Relaxed structures from a DFT study of the gas-phase silylation TaI5 + Si2H6 → Ta(SiH3)I4 + SiH3I

They can include metastable forms and fragments. Learned potentials proposed many of the starting structures.

A free molecule (3 H, 4 I, 1 Si and 1 Ta atoms, singlet), relaxed in ωB97X-D3(BJ):
9
pbc="F F F"
Ta -0.632 -0.987 0.071
I -0.185 -2.786 1.872
I -2.003 0.678 1.566
I -2.543 -1.316 -1.67
I 1.281 -1.666 -1.593
Si 0.84 1.167 0.01
H 0.202 1.863 -1.149
H 0.758 2.064 1.191
H 2.281 0.982 -0.297

The products' complex (6 H, 5 I, 2 Si and 1 Ta atoms, singlet), relaxed in ωB97X-D3(BJ):
14
pbc="F F F"
Ta 1.116 -0.628 1.518
I -0.143 -0.145 -2.568
I -0.822 1.137 1.938
I 2.893 1.191 0.879
I 2.33 -2.596 0.247
I 1.383 -1.493 3.982
Si -0.661 2.139 -1.866
H -2 2.118 -1.245
H -0.657 2.947 -3.106
H 0.397 2.573 -0.934
Si -0.692 -1.512 0.104
H -0.417 -1.95 1.652
H -0.642 -2.774 -0.667
H -2.083 -1.008 0.066
